Relaxed point defects in PtZn2O4 (Cm)

Each is one defect in a periodic cell, named by the atoms that it adds and removes. Nearby atoms may have rearranged, and its site needn't be the most stable one. Unless it was free, the lattice is the bulk crystal's, which may come from another functional.

Pt in place of one Zn atom (O64Pt17Zn31, charge +2), loosely relaxed in r2SCAN:
112
Lattice="5.992 -6.0421 -8.5088 5.992 6.0421 -8.5088 12.0951 0 0.0997" pbc="T T T"
Pt 13.489 0.001 -15.906
Pt 16.515 0.001 -15.9
Pt 19.57 0.002 -15.927
Zn 22.58 0 -15.861
O 10.341 0 -13.899
O 13.508 -0.002 -13.902
O 16.403 0.003 -13.89
O 19.699 0 -13.852
Zn 14.964 -1.454 -13.685
Pt 21.085 -1.535 -13.746
Zn 14.962 1.454 -13.683
Pt 21.084 1.536 -13.746
Zn 11.943 -0.001 -12.728
Zn 17.884 0 -12.639
O 9.052 -1.618 -11.833
O 9.052 1.619 -11.833
Pt 10.511 -3.045 -11.689
Zn 13.533 -3.044 -11.668
O 15.089 -1.631 -11.661
O 15.089 1.631 -11.658
Pt 10.512 3.044 -11.69
Zn 13.533 3.045 -11.668
Pt 16.555 -3.012 -11.627
Zn 19.576 -3.006 -11.593
O 11.977 -1.616 -11.556
O 18.014 -1.634 -11.572
O 11.978 1.616 -11.556
O 18.014 1.633 -11.57
Pt 16.556 3.01 -11.625
Zn 19.576 3.006 -11.593
Zn 9.039 0.001 -10.66
Zn 15.237 -0.001 -10.577
O 10.629 -2.978 -9.654
O 10.629 2.977 -9.656
Zn 12.098 -4.603 -9.637
O 7.362 -3.067 -9.62
O 16.674 -3.079 -9.598
O 13.387 -3.004 -9.574
O 7.528 0 -9.553
O 13.387 3.004 -9.574
O 7.363 3.067 -9.619
O 16.676 3.076 -9.597
Zn 12.1 4.604 -9.638
Pt 18.081 -4.518 -9.468
Pt 12.028 -1.525 -9.526
Zn 18.206 -1.42 -9.51
O 10.678 0 -9.508
Zn 18.206 1.419 -9.508
Pt 12.029 1.525 -9.526
Pt 18.082 4.517 -9.468
O 13.408 0 -9.421
O 16.7 -0.002 -9.351
Zn 8.939 -3.027 -8.473
Zn 14.992 -2.955 -8.48
Zn 8.94 3.028 -8.474
Zn 14.993 2.954 -8.48
O 6.038 -4.621 -7.533
O 5.934 -1.366 -7.511
O 12.065 -1.415 -7.494
Zn 7.527 0.001 -7.548
Zn 10.418 0 -7.461
O 5.934 1.366 -7.507
O 12.064 1.415 -7.494
O 6.04 4.621 -7.532
O 12.054 -4.699 -7.445
Pt 13.524 0.001 -7.355
O 12.056 4.701 -7.446
O 9.015 -4.7 -7.344
O 15.031 -4.62 -7.276
O 9.022 -1.472 -7.298
O 15.034 -1.358 -7.295
Pt 16.572 0.001 -7.345
O 15.033 1.359 -7.293
O 9.022 1.473 -7.298
O 15.032 4.621 -7.276
O 9.016 4.701 -7.345
Zn 6.084 -2.9 -6.366
Zn 6.084 2.903 -6.364
Zn 12.113 -3.051 -6.278
Zn 12.114 3.052 -6.28
O 4.367 0.003 -5.431
O 7.694 0.001 -5.363
O 10.393 0 -5.351
Pt 9.035 -1.521 -5.293
O 13.548 -0.002 -5.349
Pt 9.035 1.523 -5.293
O 4.395 -3.065 -5.211
O 7.67 -2.999 -5.237
O 10.447 -2.984 -5.151
O 13.721 -3.043 -5.181
O 7.671 3 -5.238
O 10.447 2.987 -5.154
O 13.721 3.044 -5.18
O 4.397 3.068 -5.21
Zn 15.026 -1.436 -5.134
Zn 15.024 1.437 -5.133
Zn 5.949 0.001 -4.299
Zn 11.975 -0.001 -4.18
O 3.048 -1.627 -3.211
O 9.097 -1.604 -3.243
O 3.048 1.627 -3.209
O 9.097 1.603 -3.243
O 5.978 -1.615 -3.145
O 5.978 1.614 -3.144
O 12.029 -1.605 -2.988
O 12.03 1.604 -2.988
Zn 3.19 -0.001 -2.129
Zn 9.13 0 -2.082
O 1.379 0 -0.953
O 4.67 -0.003 -0.892
O 7.562 0.002 -0.904
O 10.726 -0.001 -0.903
